Relaxed surfaces of Zn2VF6 (P42/mnm)

Miller indices refer to the conventional cell with roughly a = 4.7 Å, c = 9.5 Å. A slab's termination, or an adsorbate's site, needn't be the most stable one. Unless it was free, the lattice is the bulk crystal's, which may come from another functional.

A (110) slab with H added as an adsorbate (36 F, 1 H, 6 V and 12 Zn atoms, net moment 17 μB), relaxed in r2SCAN with the first 33 atoms held:
55
Lattice="6.6955 0 0 0 9.4943 0 0 0 23.9015" pbc="T T F"
F 0 0 6.063
F 0 3.162 6.121
F 0 6.332 6.121
Zn 0 1.568 7.208
F 2.102 1.641 7.227
F 4.594 1.641 7.227
Zn 0 7.926 7.208
F 2.102 7.854 7.227
F 4.594 7.854 7.227
V 3.348 0 7.327
V 0 4.747 7.35
F 2.109 4.747 7.27
F 4.586 4.747 7.27
Zn 3.348 3.18 7.45
Zn 3.348 6.314 7.45
F 0 0 8.618
F 0 3.088 8.7
F 0 6.407 8.7
F 3.348 0 9.363
F 3.348 3.129 9.408
F 3.348 6.365 9.408
V 0 0 10.701
F 1.353 1.591 10.701
Zn 3.348 1.551 10.701
F 5.342 1.591 10.701
Zn 0 3.154 10.701
F 1.295 4.747 10.701
V 3.348 4.747 10.701
F 5.401 4.747 10.701
Zn 0 6.34 10.701
F 1.353 7.903 10.701
Zn 3.348 7.944 10.701
F 5.342 7.903 10.701
F 3.348 0.001 12.031
F 3.345 3.094 12.001
F 3.344 6.4 12.013
F 6.694 3.054 12.674
F 6.694 6.436 12.671
F 6.694 0.004 12.766
F 1.846 4.734 13.42
F 4.844 4.735 13.42
V 6.693 4.746 13.867
V 3.344 0.014 14.067
Zn 3.345 3.357 14.06
Zn 3.345 6.169 14.08
Zn 6.692 1.574 14.177
F 2.096 1.686 14.194
F 4.593 1.688 14.193
F 2.092 7.835 14.181
F 4.597 7.833 14.18
Zn 6.692 7.929 14.172
F 6.693 6.181 15.144
F 6.694 3.319 15.153
H 3.346 4.801 15.177
F 6.691 0.004 15.319

A (110) slab with H added as an adsorbate (36 F, 1 H, 6 V and 12 Zn atoms, net moment 17 μB), relaxed in r2SCAN with the first 33 atoms held:
55
Lattice="6.6955 0 0 0 9.4943 0 0 0 23.9015" pbc="T T F"
F 0 0 6.063
F 0 3.162 6.121
F 0 6.332 6.121
Zn 0 1.568 7.208
F 2.102 1.641 7.227
F 4.594 1.641 7.227
Zn 0 7.926 7.208
F 2.102 7.854 7.227
F 4.594 7.854 7.227
V 3.348 0 7.327
V 0 4.747 7.35
F 2.109 4.747 7.27
F 4.586 4.747 7.27
Zn 3.348 3.18 7.45
Zn 3.348 6.314 7.45
F 0 0 8.618
F 0 3.088 8.7
F 0 6.407 8.7
F 3.348 0 9.363
F 3.348 3.129 9.408
F 3.348 6.365 9.408
V 0 0 10.701
F 1.353 1.591 10.701
Zn 3.348 1.551 10.701
F 5.342 1.591 10.701
Zn 0 3.154 10.701
F 1.295 4.747 10.701
V 3.348 4.747 10.701
F 5.401 4.747 10.701
Zn 0 6.34 10.701
F 1.353 7.903 10.701
Zn 3.348 7.944 10.701
F 5.342 7.903 10.701
F 3.346 6.389 11.945
F 3.347 3.141 12.05
F 3.347 9.467 11.982
F 0.001 3.188 12.669
F 6.694 6.384 12.692
F 0.001 9.407 12.731
F 1.954 4.898 13.802
F 4.741 4.898 13.799
F 2.004 1.491 13.895
F 4.693 1.492 13.897
Zn 3.349 6.287 13.92
V 0 4.791 13.972
V 3.348 9.454 14.014
Zn 0 1.569 14.145
Zn 3.346 3.092 14.189
F 2.086 7.825 14.182
F 4.612 7.826 14.181
Zn 0.002 7.946 14.22
F 0.003 3.294 15.151
F -0.001 6.272 15.232
F 0.003 0.025 15.328
H 3.353 3.433 15.683

A (110) slab with H added as an adsorbate (36 F, 1 H, 6 V and 12 Zn atoms, net moment 17 μB), relaxed in r2SCAN with the first 33 atoms held:
55
Lattice="6.6955 0 0 0 9.4943 0 0 0 23.9015" pbc="T T F"
F 0 0 6.063
F 0 3.162 6.121
F 0 6.332 6.121
Zn 0 1.568 7.208
F 2.102 1.641 7.227
F 4.594 1.641 7.227
Zn 0 7.926 7.208
F 2.102 7.854 7.227
F 4.594 7.854 7.227
V 3.348 0 7.327
V 0 4.747 7.35
F 2.109 4.747 7.27
F 4.586 4.747 7.27
Zn 3.348 3.18 7.45
Zn 3.348 6.314 7.45
F 0 0 8.618
F 0 3.088 8.7
F 0 6.407 8.7
F 3.348 0 9.363
F 3.348 3.129 9.408
F 3.348 6.365 9.408
V 0 0 10.701
F 1.353 1.591 10.701
Zn 3.348 1.551 10.701
F 5.342 1.591 10.701
Zn 0 3.154 10.701
F 1.295 4.747 10.701
V 3.348 4.747 10.701
F 5.401 4.747 10.701
Zn 0 6.34 10.701
F 1.353 7.903 10.701
Zn 3.348 7.944 10.701
F 5.342 7.903 10.701
F 3.347 0 12.007
F 3.344 3.143 11.986
F 3.351 6.351 11.986
F 0.007 3.146 12.698
F 6.688 6.349 12.698
F -0.001 0 12.76
Zn 3.35 3.161 13.951
V -0.001 4.747 14.048
Zn 3.345 6.333 13.951
F 2.103 1.601 14.077
F 4.612 1.647 14.081
F 2.103 4.74 14.119
F 4.592 4.755 14.118
F 2.082 7.847 14.084
F 4.592 7.895 14.072
V 3.347 0 14.204
Zn 6.689 1.555 14.207
Zn 0.005 7.939 14.207
F 0.019 3.192 15.248
F 6.672 6.302 15.248
F 6.695 0 15.322
H 3.353 9.492 15.865

A (110) slab with H added as an adsorbate (36 F, 1 H, 6 V and 12 Zn atoms, net moment 17 μB), relaxed in r2SCAN with the first 33 atoms held:
55
Lattice="6.6955 0 0 0 9.4943 0 0 0 23.9015" pbc="T T F"
F 0 0 6.063
F 0 3.162 6.121
F 0 6.332 6.121
Zn 0 1.568 7.208
F 2.102 1.641 7.227
F 4.594 1.641 7.227
Zn 0 7.926 7.208
F 2.102 7.854 7.227
F 4.594 7.854 7.227
V 3.348 0 7.327
V 0 4.747 7.35
F 2.109 4.747 7.27
F 4.586 4.747 7.27
Zn 3.348 3.18 7.45
Zn 3.348 6.314 7.45
F 0 0 8.618
F 0 3.088 8.7
F 0 6.407 8.7
F 3.348 0 9.363
F 3.348 3.129 9.408
F 3.348 6.365 9.408
V 0 0 10.701
F 1.353 1.591 10.701
Zn 3.348 1.551 10.701
F 5.342 1.591 10.701
Zn 0 3.154 10.701
F 1.295 4.747 10.701
V 3.348 4.747 10.701
F 5.401 4.747 10.701
Zn 0 6.34 10.701
F 1.353 7.903 10.701
Zn 3.348 7.944 10.701
F 5.342 7.903 10.701
F 3.435 6.333 11.94
F 3.402 0.018 12.027
F 3.35 3.137 11.991
F 6.604 6.095 12.65
F 6.643 0.247 12.661
F 6.608 3.253 12.712
F 1.954 7.736 13.636
Zn 3.358 6.279 13.895
Zn 3.283 3.097 13.957
F 1.967 1.601 14.082
F 2.077 4.712 14.084
V 6.683 4.787 14.086
V 3.157 9.349 14.141
Zn 6.558 1.516 14.158
F 4.589 4.685 14.181
F 4.461 1.573 14.28
F 4.407 7.777 14.357
F 6.675 3.202 15.219
F 6.42 0.039 15.422
F 0.222 6.287 15.375
Zn 0.951 8.087 15.419
H 2.35 8.743 15.921

A (110) slab with H added as an adsorbate (36 F, 1 H, 6 V and 12 Zn atoms, net moment 17 μB), relaxed in r2SCAN with the first 33 atoms held:
55
Lattice="6.6955 0 0 0 9.4943 0 0 0 23.9015" pbc="T T F"
F 0 0 6.063
F 0 3.162 6.121
F 0 6.332 6.121
Zn 0 1.568 7.208
F 2.102 1.641 7.227
F 4.594 1.641 7.227
Zn 0 7.926 7.208
F 2.102 7.854 7.227
F 4.594 7.854 7.227
V 3.348 0 7.327
V 0 4.747 7.35
F 2.109 4.747 7.27
F 4.586 4.747 7.27
Zn 3.348 3.18 7.45
Zn 3.348 6.314 7.45
F 0 0 8.618
F 0 3.088 8.7
F 0 6.407 8.7
F 3.348 0 9.363
F 3.348 3.129 9.408
F 3.348 6.365 9.408
V 0 0 10.701
F 1.353 1.591 10.701
Zn 3.348 1.551 10.701
F 5.342 1.591 10.701
Zn 0 3.154 10.701
F 1.295 4.747 10.701
V 3.348 4.747 10.701
F 5.401 4.747 10.701
Zn 0 6.34 10.701
F 1.353 7.903 10.701
Zn 3.348 7.944 10.701
F 5.342 7.903 10.701
F 3.317 0.004 12.039
F 3.332 3.137 11.982
F 3.355 6.358 11.979
F 0.034 3.132 12.694
F 6.65 6.345 12.694
F 0.056 0.008 12.755
Zn 3.346 6.306 13.947
F 4.649 1.555 13.959
Zn 3.147 3.045 13.954
V 6.622 4.737 14.04
F 2.09 7.887 14.049
F 4.583 7.885 14.047
F 4.496 4.64 14.109
F 2.022 4.795 14.075
V 3.33 0.041 14.153
Zn 0.03 1.561 14.187
H 2.126 1.756 14.17
Zn 6.682 7.934 14.205
F 6.684 3.18 15.238
F 6.588 6.297 15.234
F 0.075 0.012 15.299
F 3.329 0.063 15.936

A (110) slab (36 F, 6 V and 12 Zn atoms, net moment 18 μB), relaxed in r2SCAN with the first 33 atoms held:
54
Lattice="6.6955 0 0 0 9.4943 0 0 0 23.9015" pbc="T T F"
F 0 0 6.063
F 0 3.162 6.121
F 0 6.332 6.121
Zn 0 1.568 7.208
F 2.102 1.641 7.227
F 4.594 1.641 7.227
Zn 0 7.926 7.208
F 2.102 7.854 7.227
F 4.594 7.854 7.227
V 3.348 0 7.327
V 0 4.747 7.35
F 2.109 4.747 7.27
F 4.586 4.747 7.27
Zn 3.348 3.18 7.45
Zn 3.348 6.314 7.45
F 0 0 8.618
F 0 3.088 8.7
F 0 6.407 8.7
F 3.348 0 9.363
F 3.348 3.129 9.408
F 3.348 6.365 9.408
V 0 0 10.701
F 1.353 1.591 10.701
Zn 3.348 1.551 10.701
F 5.342 1.591 10.701
Zn 0 3.154 10.701
F 1.295 4.747 10.701
V 3.348 4.747 10.701
F 5.401 4.747 10.701
Zn 0 6.34 10.701
F 1.353 7.903 10.701
Zn 3.348 7.944 10.701
F 5.342 7.903 10.701
F 3.345 0 12.038
F 3.345 3.13 11.995
F 3.345 6.364 11.995
F 6.683 3.091 12.701
F 6.683 6.405 12.702
F 6.685 0 12.783
Zn 3.333 3.181 13.952
Zn 3.334 6.314 13.952
V 3.331 0.001 14.073
F 2.094 4.748 14.132
F 4.571 4.748 14.14
V 6.68 4.748 14.052
F 2.086 1.642 14.17
F 4.578 1.641 14.175
Zn 6.679 1.568 14.19
F 2.086 7.854 14.171
F 4.578 7.855 14.176
Zn 6.68 7.926 14.195
F 6.679 0.001 15.337
F 6.678 3.162 15.278
F 6.678 6.331 15.28

A (110) slab (36 F, 6 V and 12 Zn atoms, net moment 18 μB), relaxed in HSE06+D4 with the first 33 atoms held:
54
Lattice="6.6955 0 0 0 9.4943 0 0 0 23.9015" pbc="T T F"
F 0 0 6.063
F 0 3.162 6.121
F 0 6.332 6.121
Zn 0 1.568 7.208
F 2.102 1.641 7.227
F 4.594 1.641 7.227
Zn 0 7.926 7.208
F 2.102 7.854 7.227
F 4.594 7.854 7.227
V 3.348 0 7.327
V 0 4.747 7.35
F 2.109 4.747 7.27
F 4.586 4.747 7.27
Zn 3.348 3.18 7.45
Zn 3.348 6.314 7.45
F 0 0 8.618
F 0 3.088 8.7
F 0 6.407 8.7
F 3.348 0 9.363
F 3.348 3.129 9.408
F 3.348 6.365 9.408
V 0 0 10.701
F 1.353 1.591 10.701
Zn 3.348 1.551 10.701
F 5.342 1.591 10.701
Zn 0 3.154 10.701
F 1.295 4.747 10.701
V 3.348 4.747 10.701
F 5.401 4.747 10.701
Zn 0 6.34 10.701
F 1.353 7.903 10.701
Zn 3.348 7.944 10.701
F 5.342 7.903 10.701
F 3.348 0 12.039
F 3.348 3.133 11.996
F 3.348 6.361 11.996
F 0 3.095 12.705
F 0 6.4 12.705
F 0 0 12.784
Zn 3.348 3.179 13.954
Zn 3.348 6.316 13.954
V 3.348 0 14.074
V 0 4.747 14.066
F 2.113 4.747 14.141
F 4.583 4.747 14.141
Zn 0 1.572 14.201
F 2.104 1.637 14.179
F 4.591 1.637 14.179
Zn 0 7.923 14.201
F 2.104 7.857 14.179
F 4.591 7.857 14.179
F 0 0 15.344
F 0 3.159 15.298
F 0 6.335 15.298

A (110) slab with H added as an adsorbate (36 F, 1 H, 6 V and 12 Zn atoms, net moment 17 μB), relaxed in HSE06+D4 with the first 33 atoms held:
55
Lattice="6.6955 0 0 0 9.4943 0 0 0 23.9015" pbc="T T F"
F 0 0 6.063
F 0 3.162 6.121
F 0 6.332 6.121
Zn 0 1.568 7.208
F 2.102 1.641 7.227
F 4.594 1.641 7.227
Zn 0 7.926 7.208
F 2.102 7.854 7.227
F 4.594 7.854 7.227
V 3.348 0 7.327
V 0 4.747 7.35
F 2.109 4.747 7.27
F 4.586 4.747 7.27
Zn 3.348 3.18 7.45
Zn 3.348 6.314 7.45
F 0 0 8.618
F 0 3.088 8.7
F 0 6.407 8.7
F 3.348 0 9.363
F 3.348 3.129 9.408
F 3.348 6.365 9.408
V 0 0 10.701
F 1.353 1.591 10.701
Zn 3.348 1.551 10.701
F 5.342 1.591 10.701
Zn 0 3.154 10.701
F 1.295 4.747 10.701
V 3.348 4.747 10.701
F 5.401 4.747 10.701
Zn 0 6.34 10.701
F 1.353 7.903 10.701
Zn 3.348 7.944 10.701
F 5.342 7.903 10.701
F 3.347 6.387 11.965
F 3.349 9.464 12.005
F 3.348 3.136 12.083
F -0.001 3.231 12.704
F 6.693 6.356 12.726
F 6.691 9.407 12.776
F 1.914 4.912 13.811
F 4.78 4.911 13.809
Zn 3.347 6.28 13.919
F 2.001 1.476 13.962
F 4.689 1.475 13.963
V -0.001 4.8 13.992
V 3.344 9.435 14.028
Zn 6.693 1.554 14.167
Zn 3.35 3.067 14.172
F 2.081 7.812 14.221
F 4.608 7.814 14.222
Zn 6.692 7.954 14.237
F 6.693 3.327 15.165
F 6.693 6.245 15.25
F 6.694 0.019 15.375
H 3.343 3.536 15.642
